Relaxed structures from a DFT study of Al on C's site next to O on C's site in C (Fd-3m)

They can include metastable forms, forms that only their symmetry keeps from distorting, and reference structures, such as a clean host or a free molecule. Many lattices were held, and may come from another functional. Learned potentials proposed many of the starting structures, and made any amorphous part.

A supercell with the defect (1 Al, 214 C and 1 O atoms, charge -1), relaxed in r2SCAN:
216
Lattice="0 0 10.6793 0 -10.6793 0 10.6793 0 0" pbc="T T T"
C 4.005 -10.232 0.443
C 7.587 -10.236 0.421
C 2.244 -8.432 0.441
C 5.783 -8.448 0.445
C 4.008 -6.669 0.446
C 2.229 -4.886 0.445
C 5.769 -4.902 0.447
C 7.526 -3.16 0.448
C 0.437 -3.111 0.437
C 4 -3.111 0.442
C 2.212 -1.327 0.432
C 5.785 -1.337 0.441
C 0.484 -10.152 0.484
C 9.343 -8.365 0.504
C 7.557 -6.654 0.457
C 0.456 -6.646 0.455
C 9.342 -4.891 0.451
C 9.205 -1.458 0.547
C 3.118 -9.339 1.335
C 6.684 -9.336 1.325
C 1.34 -7.551 1.34
C 4.894 -7.562 1.339
C 3.115 -5.78 1.336
C 6.665 -5.78 1.343
C 10.236 -5.769 1.345
C 1.331 -3.995 1.331
C 4.886 -4.003 1.335
C 8.442 -4.017 1.345
C 3.106 -2.217 1.327
C 6.659 -2.233 1.339
C 10.206 -2.243 1.346
C 1.327 -0.419 1.327
C 4.895 -0.444 1.331
C 10.244 -9.312 1.352
C 8.453 -7.519 1.371
C 8.425 -0.466 1.358
C 2.23 -10.234 2.23
C 5.787 -10.234 2.221
C 9.342 -10.232 2.224
C 4.007 -8.453 2.227
C 0.442 -8.432 2.243
C 7.567 -8.447 2.232
C 2.227 -6.668 2.227
C 5.782 -6.675 2.229
C 9.344 -6.652 2.247
C 0.445 -4.886 2.228
C 4.001 -4.892 2.225
C 7.558 -4.898 2.234
C 2.219 -3.107 2.219
C 5.774 -3.116 2.226
C 9.342 -3.133 2.243
C 0.432 -1.327 2.212
C 4.001 -1.332 2.221
C 7.533 -1.33 2.246
C 1.336 -9.339 3.118
C 4.897 -9.343 3.115
C 8.454 -9.345 3.118
C 3.116 -7.562 3.116
C 6.672 -7.566 3.121
C 10.237 -7.552 3.129
C 1.336 -5.78 3.115
C 4.892 -5.784 3.116
C 8.452 -5.78 3.127
C 3.111 -4.001 3.111
C 6.668 -4.005 3.116
C 10.229 -4.01 3.124
C 1.327 -2.217 3.106
C 4.887 -2.224 3.113
C 8.446 -2.226 3.12
C 3.116 -0.44 3.116
C 6.66 -0.447 3.127
C 10.23 -0.442 3.111
C 0.444 -10.232 4.005
C 4.007 -10.235 4.007
C 7.562 -10.236 4.01
C 2.227 -8.453 4.006
C 5.787 -8.457 4.01
C 9.345 -8.454 4.01
C 0.446 -6.669 4.008
C 4.005 -6.675 4.005
C 7.563 -6.679 4.011
C 2.225 -4.892 4.001
C 5.782 -4.896 4.005
C 9.342 -4.899 4.006
C 0.443 -3.111 4
C 4.001 -3.114 4
C 7.559 -3.117 4.004
C 2.222 -1.332 4
C 5.775 -1.335 4.008
C 9.341 -1.334 4.004
C 3.115 -9.343 4.897
C 6.678 -9.349 4.903
C 10.234 -9.346 4.899
C 1.339 -7.562 4.894
C 4.896 -7.567 4.896
C 8.455 -7.569 4.901
C 3.116 -5.784 4.892
C 6.672 -5.79 4.895
C 10.235 -5.784 4.887
C 1.335 -4.003 4.886
C 4.892 -4.006 4.892
C 8.452 -4.015 4.884
C 3.113 -2.224 4.887
C 6.669 -2.227 4.893
C 10.23 -2.227 4.889
C 1.331 -0.444 4.895
C 4.896 -0.447 4.896
C 8.452 -0.448 4.898
C 2.222 -10.234 5.786
C 5.79 -10.242 5.79
C 9.346 -10.24 5.794
C 4.01 -8.457 5.786
C 7.57 -8.465 5.799
C 0.445 -8.448 5.782
C 2.23 -6.675 5.782
C 5.786 -6.68 5.785
C 9.346 -6.664 5.774
C 0.447 -4.902 5.768
C 4.005 -4.896 5.781
C 7.561 -4.899 5.778
C 2.227 -3.116 5.774
C 5.782 -3.118 5.781
C 9.34 -3.139 5.761
C 0.442 -1.337 5.785
C 4.008 -1.335 5.775
C 7.565 -1.347 5.782
C 10.238 -4.028 6.647
C 8.456 -2.268 6.642
C 8.47 -9.357 6.698
C 1.326 -9.336 6.683
C 4.903 -9.349 6.678
C 3.121 -7.566 6.672
C 6.679 -7.57 6.678
C 10.24 -7.533 6.654
C 1.343 -5.779 6.665
C 4.895 -5.79 6.672
C 8.452 -5.782 6.667
C 3.116 -4.004 6.668
C 6.669 -4.015 6.669
C 1.339 -2.233 6.659
C 4.893 -2.227 6.669
C 6.684 -0.452 6.683
C 10.216 -0.459 6.686
C 3.127 -0.447 6.66
C 9.353 -8.394 7.536
C 0.449 -3.159 7.527
C 9.325 -1.409 7.536
C 2.246 -1.33 7.533
C 7.607 -10.284 7.607
C 0.422 -10.235 7.586
C 4.011 -10.236 7.562
C 5.799 -8.465 7.57
C 2.233 -8.447 7.566
C 0.457 -6.654 7.556
C 4.011 -6.679 7.563
C 7.56 -6.663 7.56
C 2.234 -4.898 7.557
C 5.778 -4.899 7.56
C 9.344 -4.898 7.554
C 4.004 -3.117 7.558
C 7.555 -3.137 7.555
C 5.782 -1.347 7.565
C 10.284 -9.152 8.431
C 10.239 -5.772 8.45
C 1.345 -4.017 8.443
C 8.449 -4.016 8.449
C 10.261 -2.292 8.397
C 3.119 -2.226 8.446
C 8.421 -0.641 8.423
C 1.358 -0.466 8.425
C 6.698 -9.357 8.47
C 3.118 -9.345 8.454
C 4.901 -7.569 8.455
C 1.372 -7.519 8.453
C 8.451 -7.527 8.451
C 3.127 -5.78 8.452
C 6.667 -5.782 8.452
C 4.883 -4.015 8.452
C 6.641 -2.269 8.456
C 4.898 -0.448 8.452
C 0.548 -1.458 9.204
C 2.225 -10.232 9.341
C 5.794 -10.24 9.345
C 4.011 -8.454 9.344
C 0.504 -8.364 9.343
C 2.248 -6.651 9.344
C 5.774 -6.664 9.346
C 9.348 -6.647 9.347
C 0.451 -4.891 9.341
C 4.006 -4.899 9.342
C 7.555 -4.898 9.344
C 2.243 -3.133 9.342
C 5.761 -3.139 9.34
C 9.341 -3.138 9.341
C 7.536 -1.409 9.325
C 4.004 -1.334 9.34
O 9.421 -9.649 9.419
C 7.536 -8.395 9.352
Al 9.993 -0.433 9.994
C 1.353 -9.311 10.244
C 4.899 -9.346 10.234
C 3.129 -7.551 10.237
C 6.654 -7.534 10.24
C 10.25 -7.509 10.25
C 1.345 -5.769 10.236
C 4.887 -5.784 10.235
C 8.45 -5.772 10.239
C 3.124 -4.01 10.229
C 6.647 -4.028 10.238
C 10.232 -4.008 10.233
C 1.345 -2.243 10.206
C 4.889 -2.227 10.23
C 6.685 -0.46 10.216
C 3.111 -0.442 10.23
C 8.431 -9.153 10.283
C 8.397 -2.293 10.262

A supercell with the defect (216 C and 1 O atoms), relaxed in r2SCAN:
217
Lattice="0 0 10.6793 0 -10.6793 0 10.6793 0 0" pbc="T T T"
C 0.469 -10.211 0.406
C 4.022 -10.227 0.431
C 7.571 -10.235 0.446
C 5.794 -8.453 0.443
C 2.238 -8.44 0.429
C 9.356 -8.431 0.42
C 0.451 -6.659 0.434
C 4.01 -6.668 0.442
C 7.567 -6.675 0.448
C 2.225 -4.885 0.444
C 5.785 -4.894 0.45
C 9.345 -4.89 0.45
C 0.445 -3.106 0.445
C 4.005 -3.112 0.447
C 2.26 -1.322 0.408
C 5.788 -1.335 0.448
C 9.349 -1.328 0.439
C 7.566 -3.113 0.453
C 3.144 -9.327 1.314
C 6.682 -9.346 1.336
C 10.256 -9.292 1.282
C 4.907 -7.557 1.331
C 8.461 -7.562 1.333
C 1.349 -7.536 1.315
C 3.119 -5.772 1.332
C 6.677 -5.784 1.337
C 10.236 -5.777 1.333
C 1.331 -3.994 1.337
C 4.893 -4.002 1.337
C 8.457 -3.998 1.343
C 3.118 -2.216 1.33
C 6.676 -2.224 1.342
C 10.243 -2.195 1.329
C 1.404 -0.418 1.259
C 4.901 -0.442 1.331
C 8.472 -0.441 1.335
C 0.531 -1.271 2.109
C 2.271 -10.202 2.192
C 5.789 -10.235 2.224
C 9.377 -10.17 2.155
C 7.573 -8.461 2.227
C 0.475 -8.409 2.196
C 4.024 -8.44 2.216
C 2.237 -6.655 2.218
C 5.791 -6.673 2.225
C 9.347 -6.67 2.222
C 0.442 -4.887 2.227
C 4.003 -4.887 2.226
C 7.562 -4.897 2.231
C 2.215 -3.101 2.228
C 5.78 -3.118 2.231
C 9.344 -3.105 2.246
C 4.008 -1.33 2.22
C 7.565 -1.339 2.243
C 10.466 -0.202 2.866
C 8.476 -9.354 3.114
C 4.902 -9.341 3.111
C 1.431 -9.244 3.078
C 6.679 -7.569 3.115
C 10.244 -7.553 3.104
C 3.145 -7.533 3.109
C 1.336 -5.775 3.113
C 4.895 -5.782 3.117
C 8.451 -5.79 3.118
C 3.106 -3.996 3.116
C 6.65 -4.029 3.126
C 10.224 -4.007 3.124
C 8.384 -2.29 3.148
C 1.317 -2.188 3.108
C 4.888 -2.226 3.117
C 6.669 -0.452 3.119
C 3.124 -0.432 3.103
C 0.582 -10.082 3.915
O 10.097 -0.892 3.866
C 7.559 -10.264 4.013
C 4.01 -10.229 4
C 5.789 -8.458 4.004
C 9.354 -8.452 3.994
C 2.275 -8.404 3.99
C 0.449 -6.668 4.002
C 4.016 -6.662 4.002
C 7.563 -6.682 4.006
C 2.219 -4.888 4.006
C 5.77 -4.908 4.01
C 9.334 -4.906 4.014
C 7.511 -3.167 4.026
C 0.403 -3.12 4.025
C 3.995 -3.114 4.006
C 2.221 -1.32 3.994
C 5.773 -1.343 4.011
C 9.095 -1.578 4.237
C 6.674 -9.354 4.895
C 3.126 -9.332 4.887
C 10.254 -9.339 4.852
C 1.346 -7.553 4.887
C 4.897 -7.565 4.894
C 8.456 -7.572 4.891
C 3.113 -5.78 4.894
C 6.664 -5.8 4.901
C 10.231 -5.791 4.899
C 8.426 -4.05 4.925
C 1.322 -4.003 4.898
C 4.879 -4.012 4.9
C 3.104 -2.221 4.891
C 6.635 -2.248 4.919
C 1.343 -0.422 4.863
C 4.888 -0.447 4.896
C 10.145 -2.378 5.032
C 8.339 -0.508 4.98
C 9.338 -10.271 5.767
C 2.227 -10.231 5.774
C 5.777 -10.241 5.791
C 0.449 -8.456 5.771
C 4.009 -8.453 5.783
C 7.567 -8.466 5.781
C 2.226 -6.671 5.784
C 5.781 -6.684 5.787
C 9.342 -6.685 5.786
C 0.438 -4.906 5.796
C 3.996 -4.897 5.787
C 7.545 -4.924 5.8
C 2.213 -3.113 5.783
C 5.76 -3.13 5.798
C 0.413 -1.358 5.793
C 3.995 -1.336 5.784
C 9.308 -3.216 5.881
C 7.488 -1.362 5.854
C 8.457 -9.358 6.664
C 1.334 -9.346 6.663
C 4.893 -9.345 6.674
C 3.115 -7.564 6.671
C 6.674 -7.574 6.675
C 10.236 -7.571 6.668
C 1.334 -5.788 6.676
C 4.889 -5.79 6.677
C 8.447 -5.804 6.686
C 10.22 -4.056 6.725
C 3.106 -4.005 6.675
C 6.659 -4.019 6.688
C 8.422 -2.258 6.721
C 1.324 -2.228 6.677
C 4.878 -2.23 6.683
C 6.638 -0.458 6.71
C 10.224 -0.46 6.671
C 3.111 -0.444 6.67
C 0.442 -10.239 7.553
C 4.003 -10.235 7.561
C 7.559 -10.243 7.568
C 2.225 -8.454 7.555
C 5.786 -8.459 7.564
C 9.345 -8.463 7.556
C 0.445 -6.679 7.562
C 4.003 -6.676 7.564
C 7.561 -6.688 7.569
C 2.221 -4.895 7.565
C 5.776 -4.903 7.572
C 9.339 -4.926 7.595
C 0.438 -3.127 7.576
C 3.995 -3.118 7.568
C 7.544 -3.133 7.594
C 2.22 -1.336 7.56
C 5.762 -1.34 7.585
C 9.332 -1.348 7.574
C 3.118 -9.341 8.444
C 10.236 -9.346 8.444
C 1.337 -7.562 8.445
C 1.335 -0.444 8.445
C 6.677 -9.347 8.454
C 4.897 -7.565 8.452
C 8.455 -7.572 8.453
C 3.114 -5.783 8.453
C 6.672 -5.791 8.46
C 10.232 -5.797 8.466
C 1.333 -4.006 8.458
C 4.888 -4.007 8.46
C 8.446 -4.019 8.474
C 3.111 -2.224 8.453
C 6.66 -2.232 8.472
C 10.23 -2.23 8.46
C 4.889 -0.447 8.459
C 8.45 -0.45 8.458
C 2.233 -10.229 9.328
C 5.789 -10.235 9.343
C 9.346 -10.233 9.338
C 4.01 -8.452 9.338
C 7.567 -8.457 9.343
C 0.45 -8.447 9.329
C 2.227 -6.669 9.339
C 5.785 -6.677 9.346
C 9.346 -6.677 9.344
C 0.445 -4.894 9.347
C 4.003 -4.894 9.346
C 2.224 -3.114 9.343
C 0.447 -1.333 9.338
C 4.009 -1.333 9.339
C 7.56 -4.902 9.356
C 5.778 -3.119 9.355
C 9.341 -3.118 9.352
C 7.561 -1.338 9.351
C 1.348 -9.329 10.209
C 4.906 -9.341 10.228
C 8.46 -9.342 10.229
C 3.122 -7.556 10.226
C 6.68 -7.565 10.234
C 10.239 -7.552 10.22
C 1.337 -5.775 10.23
C 4.896 -5.782 10.235
C 8.455 -5.786 10.24
C 3.114 -4 10.235
C 6.672 -4.007 10.244
C 10.234 -4.001 10.239
C 1.341 -2.218 10.226
C 4.894 -2.224 10.238
C 8.454 -2.224 10.239
C 3.135 -0.44 10.212
C 6.677 -0.445 10.237
C 10.241 -0.437 10.222
